Relaxed structures from a DFT study of Pd on Mo's site in free-standing monolayer 2H-MoS2

They can include metastable forms and reference structures, such as a clean host or a free molecule. Learned potentials proposed many of the starting structures, and made any amorphous part.

A slab (Mo35PdS72, charge -2), relaxed in r2SCAN+rVV10:
108
Lattice="19.0338 0 0 -9.5169 16.4837 0 0 0 19" pbc="T T F"
S 0.001 1.958 7.793
S 3.211 1.819 7.934
S 15.823 1.819 7.932
S -1.599 4.611 7.899
S 1.6 4.61 7.9
S 4.768 4.592 7.94
S 14.266 4.593 7.938
S -3.174 7.343 7.94
S 0 7.349 7.928
S 3.174 7.342 7.94
S 6.361 1.819 7.955
S 9.517 1.828 7.952
S 12.673 1.82 7.954
S 7.934 4.583 7.952
S 11.099 4.583 7.952
S 6.35 7.342 7.959
S 9.517 7.342 7.967
S 12.683 7.342 7.958
S -4.756 10.08 7.968
S -1.586 10.081 7.952
S 1.585 10.081 7.952
S 4.756 10.08 7.968
S 7.939 10.099 7.993
S 11.095 10.099 7.993
S -6.329 12.823 8
S -3.164 12.816 7.974
S 0 12.815 7.957
S 3.164 12.815 7.973
S 6.329 12.823 8
S -4.718 15.542 7.961
S 4.718 15.542 7.96
S -1.574 15.554 7.955
S 1.573 15.554 7.954
S 9.517 12.87 8.067
S -7.907 15.614 8.13
S 7.908 15.613 8.128
Mo 1.617 2.763 9.412
Mo 17.417 2.763 9.411
Mo 7.936 2.748 9.506
Mo 11.098 2.748 9.505
Mo 4.77 2.762 9.494
Mo 14.264 2.761 9.492
Mo -3.168 5.513 9.485
Mo 0 5.506 9.458
Mo 3.168 5.513 9.486
Mo 6.348 5.504 9.503
Mo 9.517 5.499 9.51
Mo 12.686 5.504 9.502
Mo -4.752 8.243 9.511
Mo -1.584 8.248 9.497
Mo 1.584 8.248 9.498
Mo 4.752 8.243 9.512
Mo 7.93 8.25 9.526
Mo 11.104 8.25 9.526
Mo -6.326 10.981 9.544
Mo -3.16 10.983 9.522
Mo 0 10.985 9.512
Mo 3.159 10.983 9.522
Mo 6.326 10.981 9.544
Mo -4.727 13.725 9.549
Mo -1.572 13.73 9.52
Mo 1.572 13.73 9.52
Mo 4.727 13.725 9.548
Mo -3.143 16.462 9.519
Mo 0 16.477 9.511
Mo 3.144 16.462 9.518
Mo 3.317 0.034 9.553
Mo 15.717 0.034 9.551
Mo 9.517 10.998 9.567
Mo -7.836 13.711 9.616
Mo 7.836 13.711 9.615
Pd 9.516 15.904 9.77
S -0.001 1.7 10.872
S 3.162 1.887 11.037
S 15.871 1.887 11.035
S -1.572 4.557 11.004
S 1.572 4.557 11.005
S 4.753 4.592 11.047
S 14.281 4.592 11.046
S 0 7.313 11.041
S 6.351 1.837 11.057
S 9.517 1.834 11.061
S 12.684 1.837 11.056
S 7.929 4.581 11.059
S 11.106 4.581 11.058
S -3.159 7.32 11.056
S 3.159 7.32 11.056
S 6.338 7.323 11.067
S 9.517 7.323 11.073
S 12.696 7.323 11.067
S -4.735 10.054 11.082
S -1.576 10.06 11.069
S 1.576 10.06 11.069
S 4.734 10.054 11.082
S 7.921 10.065 11.098
S 11.113 10.065 11.098
S -6.27 12.773 11.135
S -3.138 12.805 11.087
S 0 12.808 11.076
S 3.139 12.805 11.087
S 6.27 12.773 11.134
S 9.517 12.818 11.138
S -4.681 15.56 11.123
S -1.564 15.562 11.076
S 1.565 15.562 11.075
S 4.682 15.561 11.121
S -7.74 15.514 11.207
S 7.739 15.514 11.207

A slab (Mo35PdS72, charge -2, net moment 2 μB), relaxed in r2SCAN+rVV10:
108
Lattice="19.0338 0 0 -9.5169 16.4837 0 0 0 19" pbc="T T F"
S 3.19 1.842 7.924
S 6.362 1.831 7.929
S 9.53 1.828 7.942
S -0.008 1.992 7.869
S -1.595 4.643 7.91
S 4.769 4.595 7.928
S 7.941 4.581 7.94
S 11.112 4.575 7.947
S 14.281 4.568 7.948
S 1.601 4.664 7.902
S -3.177 7.342 7.936
S 6.349 7.335 7.942
S 9.521 7.327 7.947
S 12.691 7.322 7.944
S -0.002 7.363 7.929
S 3.177 7.356 7.931
S -4.752 10.067 7.937
S -1.585 10.079 7.934
S 1.581 10.084 7.938
S 4.747 10.077 7.944
S 11.1 10.071 7.95
S -6.316 12.788 7.916
S -3.154 12.806 7.932
S 0.002 12.815 7.938
S -7.839 15.491 7.885
S -4.697 15.541 7.905
S -1.566 15.558 7.932
S 1.581 15.555 7.945
S 12.697 1.819 7.952
S 15.875 1.788 7.975
S 7.921 10.072 7.953
S 3.158 12.811 7.951
S 6.319 12.805 7.969
S 9.485 12.817 7.966
S 4.729 15.54 7.965
S 7.899 15.546 8.039
Pd 0.523 0.329 9.397
Mo 7.94 2.745 9.491
Mo 11.11 2.743 9.502
Mo 14.279 2.735 9.506
Mo 4.772 2.755 9.473
Mo -1.616 2.85 9.478
Mo 1.608 2.869 9.454
Mo -3.17 5.518 9.494
Mo 0.003 5.541 9.48
Mo 3.179 5.531 9.482
Mo 6.349 5.5 9.49
Mo 9.524 5.493 9.498
Mo 12.697 5.492 9.5
Mo -4.756 8.245 9.497
Mo 4.755 8.249 9.497
Mo 7.932 8.24 9.502
Mo 11.109 8.238 9.5
Mo -1.588 8.258 9.492
Mo 1.585 8.26 9.492
Mo -6.326 10.982 9.496
Mo -3.166 10.983 9.493
Mo -0.005 10.99 9.497
Mo 3.157 10.984 9.505
Mo 6.317 10.971 9.512
Mo 9.509 10.979 9.509
Mo 11.134 13.642 9.484
Mo -4.734 13.721 9.483
Mo -1.578 13.729 9.493
Mo 1.573 13.725 9.505
Mo 4.722 13.713 9.524
Mo 7.889 13.691 9.546
Mo -6.252 16.442 9.456
Mo 6.296 16.42 9.544
Mo -3.149 16.472 9.483
Mo 0.002 16.477 9.498
Mo 3.146 16.467 9.511
S 3.173 1.834 10.996
S 6.346 1.831 11.035
S 15.892 1.821 11.044
S -0.004 1.92 10.999
S 1.596 4.635 11.042
S 4.76 4.582 11.035
S 7.933 4.577 11.046
S 3.171 7.342 11.05
S 0 7.351 11.047
S -3.162 12.813 11.047
S -7.902 15.531 10.988
S -4.724 15.553 11.044
S -1.581 15.561 11.05
S 9.519 1.829 11.051
S 12.692 1.826 11.062
S -1.58 4.634 11.057
S 11.11 4.577 11.053
S 14.286 4.577 11.052
S -3.171 7.34 11.053
S 6.344 7.324 11.051
S 9.521 7.323 11.054
S 12.695 7.324 11.054
S -4.75 10.07 11.054
S -1.588 10.077 11.055
S 1.574 10.074 11.058
S 4.74 10.063 11.065
S 7.924 10.064 11.063
S 11.111 10.069 11.054
S -6.314 12.804 11.057
S -0.01 12.813 11.058
S 3.142 12.802 11.072
S 6.302 12.779 11.086
S 9.522 12.812 11.06
S 4.699 15.54 11.087
S 7.807 15.491 11.131
S 1.567 15.556 11.064

A slab (Mo35PdS72, charge -2), relaxed in r2SCAN+rVV10:
108
Lattice="19.0338 0 0 -9.5169 16.4837 0 0 0 19" pbc="T T F"
S 6.339 1.828 7.945
S 9.515 1.829 7.945
S 12.682 1.831 7.946
S -1.601 4.645 7.917
S 1.584 4.631 7.933
S 4.753 4.575 7.945
S 7.928 4.577 7.946
S 11.103 4.579 7.947
S 14.275 4.59 7.949
S -3.17 7.347 7.939
S 3.173 7.34 7.942
S 6.342 7.325 7.945
S 9.517 7.325 7.947
S 12.692 7.327 7.946
S 0 7.352 7.941
S -4.738 10.063 7.939
S -1.576 10.079 7.94
S 1.588 10.08 7.941
S 4.755 10.076 7.942
S 7.927 10.067 7.945
S 11.114 10.067 7.948
S -6.294 12.774 7.917
S -3.149 12.807 7.941
S 0.007 12.818 7.941
S 3.168 12.817 7.942
S -4.713 15.539 7.933
S 7.892 15.545 7.928
S -1.573 15.561 7.943
S 1.587 15.562 7.942
S 3.152 1.819 7.962
S 15.842 1.828 7.953
S -0.052 1.935 7.958
S 6.34 12.818 7.952
S 9.505 12.806 7.953
S -7.866 15.47 7.958
S 4.754 15.565 7.952
Mo 15.841 0.01 9.503
Pd 0.518 0.298 9.496
Mo 4.753 2.743 9.499
Mo 7.926 2.743 9.499
Mo 11.096 2.746 9.5
Mo 1.554 2.84 9.498
Mo 14.262 2.753 9.501
Mo 17.362 2.862 9.5
Mo -3.168 5.532 9.501
Mo -0.006 5.533 9.5
Mo 3.174 5.513 9.499
Mo 6.339 5.492 9.499
Mo 9.515 5.493 9.5
Mo 12.689 5.499 9.5
Mo -4.75 8.246 9.5
Mo 4.757 8.246 9.499
Mo 7.927 8.236 9.5
Mo 11.107 8.238 9.5
Mo -1.584 8.258 9.5
Mo 1.587 8.256 9.5
Mo -6.309 10.973 9.5
Mo -3.156 10.982 9.5
Mo 0.006 10.992 9.5
Mo 3.167 10.989 9.5
Mo 6.332 10.982 9.5
Mo 9.516 10.975 9.501
Mo 11.161 13.604 9.5
Mo -4.727 13.711 9.5
Mo -1.573 13.729 9.5
Mo 1.584 13.731 9.5
Mo 4.744 13.728 9.501
Mo 7.93 13.713 9.503
Mo -6.279 16.409 9.498
Mo -3.155 16.475 9.499
Mo 0.003 16.48 9.5
Mo 3.16 16.475 9.501
S 3.152 1.819 11.034
S 15.843 1.829 11.05
S -0.052 1.931 11.037
S 9.507 12.805 11.05
S -7.869 15.472 11.037
S 6.339 1.828 11.053
S 9.514 1.829 11.054
S 12.681 1.831 11.056
S -1.6 4.645 11.083
S 1.584 4.63 11.065
S 4.753 4.574 11.053
S 7.927 4.576 11.053
S 11.102 4.579 11.054
S 14.275 4.591 11.053
S -3.17 7.348 11.061
S 3.173 7.339 11.056
S 6.341 7.324 11.054
S 9.517 7.325 11.053
S 12.692 7.327 11.055
S 0.001 7.352 11.058
S -4.738 10.064 11.061
S -1.575 10.079 11.06
S 1.588 10.079 11.059
S 4.754 10.075 11.057
S 7.927 10.067 11.055
S 11.114 10.067 11.052
S -6.293 12.775 11.083
S -3.149 12.807 11.058
S 0.007 12.818 11.059
S 3.167 12.817 11.058
S 6.339 12.816 11.051
S -4.714 15.54 11.065
S 7.887 15.542 11.08
S -1.573 15.561 11.056
S 1.586 15.562 11.058
S 4.752 15.565 11.052

A slab (Mo35PdS72, charge -2, net moment 4 μB), relaxed in r2SCAN+rVV10:
108
Lattice="19.0338 0 0 -9.5169 16.4837 0 0 0 19" pbc="T T F"
S -7.712 15.476 7.776
S 7.711 15.477 7.776
S 6.336 7.313 7.948
S 9.516 7.314 7.941
S 12.697 7.313 7.948
S -4.737 10.055 7.932
S -1.577 10.068 7.946
S 1.576 10.068 7.946
S 4.735 10.055 7.932
S 7.92 10.057 7.917
S 11.113 10.057 7.917
S -6.283 12.773 7.896
S -3.14 12.803 7.931
S -0.001 12.813 7.943
S 3.138 12.803 7.93
S 6.281 12.774 7.896
S 9.516 12.807 7.88
S -4.689 15.551 7.921
S -1.57 15.563 7.948
S 1.568 15.563 7.948
S 4.688 15.551 7.921
S 3.124 1.843 7.992
S 6.336 1.835 7.961
S 9.516 1.831 7.959
S 12.696 1.835 7.96
S 15.908 1.843 7.991
S -1.577 4.604 7.991
S 1.575 4.603 7.992
S 4.745 4.573 7.967
S 7.926 4.572 7.957
S 11.107 4.572 7.957
S 14.287 4.573 7.967
S -3.165 7.33 7.955
S -0.001 7.338 7.964
S 3.163 7.33 7.955
S -0.001 1.842 8.082
Pd 9.517 16.085 9.197
Mo -7.878 13.701 9.409
Mo 7.876 13.702 9.409
Mo 4.749 2.742 9.522
Mo 7.928 2.743 9.514
Mo 11.104 2.743 9.514
Mo 14.283 2.742 9.522
Mo -3.176 5.522 9.525
Mo -0.001 5.539 9.546
Mo 3.175 5.522 9.525
Mo 6.34 5.491 9.512
Mo 9.516 5.491 9.506
Mo 12.692 5.491 9.512
Mo -4.755 8.243 9.502
Mo 4.753 8.243 9.502
Mo 7.928 8.239 9.488
Mo 11.104 8.239 9.489
Mo -1.585 8.256 9.515
Mo 1.584 8.256 9.515
Mo -6.325 10.972 9.473
Mo -3.161 10.982 9.496
Mo -0.001 10.99 9.505
Mo 3.159 10.982 9.495
Mo 6.324 10.972 9.473
Mo 9.516 10.988 9.451
Mo -4.723 13.715 9.476
Mo -1.575 13.727 9.502
Mo 1.574 13.727 9.501
Mo 4.721 13.715 9.476
Mo -6.272 16.438 9.474
Mo 6.27 16.438 9.473
Mo -3.146 16.473 9.505
Mo -0.001 16.479 9.511
Mo 3.144 16.473 9.504
Mo -1.573 2.819 9.587
Mo 1.571 2.818 9.588
S 9.516 7.333 11.048
S -4.758 10.077 11.049
S 4.757 10.077 11.049
S 7.936 10.086 11.023
S 11.096 10.086 11.024
S -6.339 12.811 11.012
S 6.337 12.811 11.011
S 9.516 12.85 10.962
S -7.867 15.546 10.976
S -4.723 15.535 11.048
S 4.721 15.535 11.048
S 7.866 15.546 10.976
S 3.155 1.789 11.064
S 6.342 1.822 11.068
S 9.516 1.828 11.068
S 12.69 1.822 11.068
S 15.877 1.789 11.063
S 4.757 4.576 11.074
S 7.93 4.579 11.065
S 11.102 4.579 11.065
S 14.275 4.576 11.074
S -1.6 4.651 11.111
S 1.599 4.651 11.111
S -3.179 7.35 11.073
S 3.177 7.35 11.073
S 6.348 7.332 11.055
S 12.684 7.332 11.055
S -0.001 7.367 11.086
S -1.586 10.084 11.065
S 1.585 10.084 11.065
S -3.163 12.809 11.052
S -0.001 12.816 11.064
S 3.162 12.809 11.051
S -1.577 15.556 11.065
S 1.576 15.556 11.065
S -0.001 2.044 11.224

A slab (Mo35PdS72, charge -2), relaxed in HSE06:
108
Lattice="18.902 0 0 -9.451 16.3696 0 0 0 19" pbc="T T F"
S 0 1.946 7.807
S 3.191 1.809 7.947
S 15.711 1.809 7.948
S -1.59 4.577 7.913
S 1.59 4.577 7.913
S 4.736 4.563 7.95
S 0 7.296 7.939
S 6.319 1.807 7.966
S 9.451 1.815 7.963
S 12.583 1.807 7.967
S 7.88 4.552 7.963
S 11.022 4.552 7.963
S 14.165 4.562 7.95
S -3.153 7.291 7.951
S 3.152 7.291 7.95
S 6.307 7.292 7.969
S 9.451 7.292 7.977
S 12.595 7.292 7.969
S -4.722 10.009 7.98
S -1.574 10.01 7.962
S 1.574 10.01 7.962
S 4.722 10.009 7.979
S 7.884 10.03 8.003
S 11.018 10.03 8.004
S -6.28 12.731 8.01
S -3.141 12.726 7.985
S 0 12.725 7.968
S 3.141 12.726 7.984
S 6.28 12.731 8.009
S -4.683 15.435 7.972
S -1.562 15.446 7.966
S 1.562 15.446 7.966
S 4.683 15.436 7.973
S 9.451 12.782 8.077
S -7.85 15.501 8.141
S 7.849 15.499 8.139
Mo 1.611 2.744 9.419
Mo 17.291 2.745 9.419
Mo 4.741 2.745 9.497
Mo 7.882 2.73 9.509
Mo 11.02 2.73 9.509
Mo 14.161 2.745 9.497
Mo -3.147 5.476 9.488
Mo 0 5.466 9.463
Mo 3.147 5.475 9.488
Mo 6.305 5.467 9.505
Mo 9.451 5.462 9.512
Mo 12.597 5.467 9.505
Mo -4.719 8.186 9.514
Mo -1.573 8.189 9.5
Mo 1.573 8.189 9.5
Mo 4.719 8.186 9.514
Mo 7.875 8.194 9.528
Mo 11.027 8.194 9.528
Mo -6.281 10.904 9.547
Mo -3.137 10.906 9.525
Mo 0 10.908 9.515
Mo 3.137 10.906 9.524
Mo 6.281 10.904 9.546
Mo -1.561 13.634 9.523
Mo 1.561 13.634 9.523
Mo -3.118 16.349 9.522
Mo 3.118 16.349 9.522
Mo 0 16.363 9.515
Mo 3.297 0.035 9.557
Mo 15.606 0.035 9.556
Mo 9.451 10.922 9.569
Mo -7.775 13.615 9.616
Mo -4.692 13.628 9.552
Mo 4.692 13.628 9.551
Mo 7.775 13.614 9.616
Pd 9.452 15.792 9.768
S 0 1.695 10.877
S 3.144 1.878 11.031
S 15.758 1.878 11.031
S -1.563 4.526 11.002
S 1.563 4.526 11.002
S 4.722 4.563 11.042
S 14.18 4.563 11.042
S 0 7.26 11.036
S 6.309 1.825 11.052
S 9.451 1.822 11.057
S 12.593 1.825 11.052
S 7.874 4.55 11.053
S 11.028 4.55 11.054
S -3.137 7.269 11.051
S 3.137 7.269 11.051
S 6.294 7.274 11.062
S 9.451 7.273 11.068
S 12.608 7.273 11.062
S -4.701 9.983 11.077
S -1.564 9.989 11.064
S 1.565 9.989 11.063
S 4.701 9.983 11.076
S 7.866 9.996 11.092
S 11.036 9.996 11.093
S -6.223 12.683 11.129
S -3.115 12.715 11.083
S 0 12.718 11.072
S 3.116 12.715 11.082
S 6.223 12.683 11.129
S 9.451 12.73 11.131
S -4.645 15.453 11.117
S -1.553 15.453 11.072
S 1.553 15.453 11.072
S 4.646 15.453 11.117
S -7.684 15.407 11.193
S 7.685 15.406 11.192

A slab (Mo35PdS72, charge -2), relaxed in HSE06:
108
Lattice="18.902 0 0 -9.451 16.3696 0 0 0 19" pbc="T T F"
S -1.594 4.613 7.926
S 1.571 4.604 7.939
S -3.151 7.297 7.947
S -0.002 7.302 7.95
S -4.707 9.992 7.947
S -1.566 10.009 7.948
S 1.576 10.011 7.95
S -6.253 12.682 7.926
S -3.128 12.717 7.95
S 0.007 12.729 7.95
S -4.678 15.428 7.939
S 7.841 15.44 7.937
S 3.126 1.804 7.972
S 6.292 1.814 7.954
S 9.445 1.815 7.954
S 12.589 1.816 7.954
S 15.723 1.816 7.961
S -0.052 1.926 7.966
S 4.717 4.542 7.954
S 7.869 4.543 7.955
S 11.022 4.546 7.955
S 14.172 4.56 7.957
S 3.15 7.291 7.951
S 6.295 7.272 7.954
S 9.448 7.272 7.955
S 12.602 7.275 7.954
S 4.72 10.006 7.951
S 7.868 9.993 7.954
S 11.035 9.993 7.957
S 3.147 12.73 7.952
S 6.298 12.728 7.96
S 9.434 12.708 7.961
S -7.808 15.361 7.966
S -1.562 15.452 7.951
S 1.575 15.454 7.951
S 4.721 15.459 7.96
Mo 15.726 0.017 9.504
Pd 0.508 0.293 9.492
Mo 4.716 2.723 9.499
Mo 7.868 2.722 9.5
Mo 11.015 2.727 9.501
Mo 14.157 2.735 9.501
Mo 1.538 2.828 9.497
Mo 17.232 2.841 9.499
Mo -3.151 5.496 9.5
Mo -0.007 5.495 9.499
Mo 3.149 5.476 9.499
Mo 6.291 5.452 9.5
Mo 9.446 5.453 9.5
Mo 12.597 5.461 9.501
Mo -4.719 8.188 9.5
Mo -1.575 8.201 9.5
Mo 1.574 8.2 9.5
Mo 4.722 8.189 9.5
Mo 7.869 8.175 9.501
Mo 11.028 8.178 9.501
Mo -6.267 10.893 9.5
Mo -3.136 10.904 9.5
Mo 0.005 10.916 9.5
Mo 3.145 10.913 9.501
Mo 6.286 10.905 9.501
Mo 9.447 10.892 9.501
Mo 11.076 13.503 9.499
Mo -4.695 13.615 9.499
Mo -1.563 13.633 9.5
Mo 1.572 13.636 9.501
Mo 4.713 13.634 9.502
Mo 7.878 13.61 9.504
Mo -6.233 16.288 9.497
Mo -3.134 16.358 9.499
Mo 0.002 16.364 9.5
Mo 3.136 16.36 9.501
S 3.124 1.804 11.023
S 6.291 1.814 11.045
S 9.444 1.815 11.047
S 12.588 1.817 11.048
S 15.724 1.818 11.042
S -0.052 1.92 11.025
S 4.716 4.541 11.045
S 7.869 4.543 11.045
S 11.022 4.546 11.046
S 14.173 4.56 11.044
S -0.001 7.301 11.05
S 3.15 7.289 11.049
S 6.294 7.271 11.047
S 9.448 7.272 11.046
S 12.602 7.275 11.047
S 7.868 9.993 11.048
S 11.036 9.993 11.044
S 6.296 12.727 11.044
S 9.437 12.708 11.042
S -7.814 15.364 11.025
S -1.563 15.452 11.049
S 4.719 15.459 11.044
S -1.593 4.612 11.073
S 1.571 4.601 11.058
S -3.15 7.297 11.053
S -4.707 9.993 11.053
S -1.566 10.009 11.052
S 1.576 10.01 11.051
S 4.72 10.005 11.05
S -6.253 12.684 11.073
S -3.129 12.717 11.05
S 0.006 12.729 11.051
S 3.146 12.729 11.051
S -4.68 15.429 11.058
S 7.834 15.436 11.074
S 1.574 15.454 11.051

A slab (Mo35PdS72, charge -2, net moment 2 μB), relaxed in HSE06:
108
Lattice="18.902 0 0 -9.451 16.3696 0 0 0 19" pbc="T T F"
S 3.165 1.826 7.938
S 6.316 1.817 7.938
S 9.464 1.814 7.949
S -0.007 2.001 7.883
S 7.885 4.546 7.947
S -1.581 4.638 7.911
S 1.592 4.644 7.911
S 4.734 4.561 7.938
S -3.155 7.3 7.943
S 0 7.324 7.935
S 3.157 7.31 7.938
S 6.304 7.279 7.949
S -4.719 9.999 7.943
S -1.575 10.016 7.941
S 1.571 10.019 7.944
S 4.715 10.006 7.949
S -6.278 12.698 7.926
S -3.138 12.721 7.941
S 0 12.73 7.944
S -7.81 15.383 7.913
S -4.675 15.434 7.917
S -1.56 15.452 7.941
S 12.616 1.806 7.957
S 15.786 1.765 7.989
S 11.037 4.539 7.953
S 14.187 4.534 7.954
S 9.456 7.27 7.952
S 12.606 7.268 7.95
S 7.866 9.993 7.958
S 11.029 9.992 7.956
S 3.136 12.721 7.954
S 6.281 12.711 7.971
S 9.421 12.707 7.966
S 1.568 15.449 7.951
S 4.686 15.424 7.961
S 7.823 15.427 8.021
Pd 0.496 0.337 9.408
Mo 4.739 2.735 9.475
Mo 7.886 2.724 9.49
Mo 11.036 2.721 9.499
Mo 14.189 2.714 9.502
Mo -1.585 2.867 9.476
Mo 1.602 2.863 9.457
Mo 12.612 5.45 9.497
Mo -3.149 5.49 9.492
Mo 0.004 5.519 9.48
Mo 3.16 5.499 9.482
Mo 6.306 5.458 9.49
Mo 9.459 5.45 9.496
Mo -4.723 8.19 9.496
Mo -1.576 8.209 9.491
Mo 1.576 8.21 9.491
Mo 4.725 8.193 9.496
Mo 7.877 8.175 9.5
Mo 11.033 8.173 9.498
Mo -6.281 10.901 9.495
Mo -3.145 10.91 9.493
Mo -0.005 10.919 9.495
Mo 3.137 10.908 9.502
Mo 6.275 10.891 9.508
Mo 9.446 10.89 9.505
Mo 11.041 13.536 9.485
Mo -4.707 13.628 9.484
Mo -1.57 13.636 9.492
Mo 1.562 13.631 9.502
Mo 4.69 13.616 9.517
Mo 7.854 13.571 9.537
Mo -6.221 16.325 9.462
Mo 6.247 16.274 9.532
Mo -3.131 16.358 9.484
Mo -0.001 16.363 9.496
Mo 3.126 16.353 9.507
S 3.149 1.82 10.99
S 6.302 1.817 11.028
S 9.456 1.815 11.042
S 12.613 1.812 11.049
S 15.802 1.793 11.018
S -0.005 1.937 10.998
S 7.879 4.542 11.037
S 11.035 4.541 11.043
S 14.192 4.541 11.041
S 1.587 4.617 11.036
S 4.726 4.55 11.027
S -3.15 7.297 11.043
S 0.002 7.313 11.04
S 3.152 7.298 11.041
S 6.3 7.27 11.041
S 9.456 7.267 11.044
S 12.609 7.268 11.044
S -4.717 10.001 11.046
S -1.576 10.013 11.046
S 1.565 10.011 11.048
S 11.038 9.99 11.044
S -6.277 12.712 11.05
S -3.144 12.727 11.039
S -0.009 12.728 11.049
S -7.868 15.421 10.975
S -4.698 15.445 11.037
S -1.572 15.454 11.041
S -1.568 4.627 11.054
S 4.71 9.995 11.055
S 7.868 9.986 11.051
S 3.123 12.714 11.06
S 6.267 12.69 11.069
S 9.453 12.702 11.053
S 1.557 15.45 11.052
S 4.663 15.424 11.075
S 7.747 15.378 11.117

A slab (Mo35PdS72, charge -2), relaxed in HSE06:
108
Lattice="18.902 0 0 -9.451 16.3696 0 0 0 19" pbc="T T F"
S -0.048 2.012 7.807
S -7.732 15.322 7.807
S 3.153 1.82 7.87
S 6.314 1.815 7.907
S 9.458 1.815 7.939
S 7.879 4.549 7.932
S 11.026 4.545 7.947
S -1.607 4.624 7.883
S 1.58 4.639 7.871
S 4.729 4.561 7.907
S 14.168 4.551 7.949
S -3.154 7.3 7.929
S -0.002 7.315 7.918
S 3.157 7.308 7.923
S 6.301 7.283 7.939
S 9.449 7.276 7.947
S 12.6 7.275 7.944
S -4.707 9.988 7.929
S -1.562 10.011 7.929
S 1.583 10.021 7.937
S 4.725 10.018 7.95
S 11.026 9.995 7.949
S -6.25 12.666 7.883
S -3.117 12.711 7.918
S 0.019 12.73 7.937
S -4.643 15.418 7.871
S -1.544 15.449 7.923
S 1.588 15.452 7.95
S 12.592 1.809 7.959
S 15.707 1.784 7.97
S 7.862 10.001 7.959
S 3.163 12.739 7.965
S 9.398 12.711 7.97
S 6.311 12.752 7.998
S 4.748 15.459 7.998
S 7.979 15.52 8.122
Pd 0.497 0.287 9.232
Mo 4.719 2.725 9.43
Mo 1.55 2.828 9.384
Mo 17.229 2.841 9.443
Mo -0.004 5.493 9.449
Mo 11.075 13.5 9.443
Mo -4.695 13.62 9.449
Mo -6.226 16.298 9.384
Mo 7.87 2.724 9.472
Mo 11.016 2.727 9.495
Mo 14.157 2.734 9.504
Mo -3.148 5.496 9.479
Mo 3.15 5.479 9.453
Mo 6.294 5.454 9.472
Mo 9.447 5.454 9.488
Mo 12.598 5.462 9.492
Mo -4.718 8.189 9.486
Mo -1.574 8.202 9.478
Mo 1.576 8.201 9.476
Mo 4.723 8.19 9.486
Mo 7.87 8.177 9.495
Mo 11.029 8.179 9.492
Mo -6.265 10.895 9.479
Mo -3.135 10.905 9.478
Mo 0.005 10.916 9.486
Mo 3.146 10.913 9.501
Mo 6.283 10.906 9.512
Mo 9.446 10.893 9.504
Mo -1.561 13.634 9.476
Mo 1.573 13.637 9.501
Mo 4.717 13.636 9.538
Mo -3.131 16.358 9.453
Mo 0.003 16.364 9.486
Mo 3.136 16.358 9.512
Mo 15.717 0.019 9.582
Mo 7.875 13.602 9.582
S -0.046 1.823 10.86
S 3.108 1.795 10.921
S -7.896 15.418 10.86
S 6.275 1.814 10.996
S 9.435 1.817 11.031
S 4.708 4.528 10.996
S 7.863 4.539 11.023
S 11.021 4.549 11.038
S -1.573 4.599 11.028
S 1.567 4.565 10.99
S 14.179 4.569 11.035
S -3.144 7.295 11.035
S 0.002 7.287 11.016
S 3.145 7.276 11.021
S 6.291 7.262 11.031
S 9.45 7.27 11.038
S 12.605 7.278 11.038
S -4.705 9.999 11.035
S -1.568 10.008 11.033
S 1.57 10.002 11.039
S 11.047 9.995 11.035
S -6.255 12.708 11.028
S -3.139 12.728 11.016
S -0.004 12.728 11.039
S -4.714 15.444 10.99
S -1.578 15.455 11.021
S 12.585 1.821 11.05
S 15.744 1.86 11.052
S 4.713 9.994 11.05
S 7.87 9.988 11.05
S 3.132 12.722 11.061
S 6.28 12.703 11.089
S 9.483 12.704 11.052
S 1.56 15.455 11.05
S 4.69 15.456 11.089
S 7.765 15.396 11.193
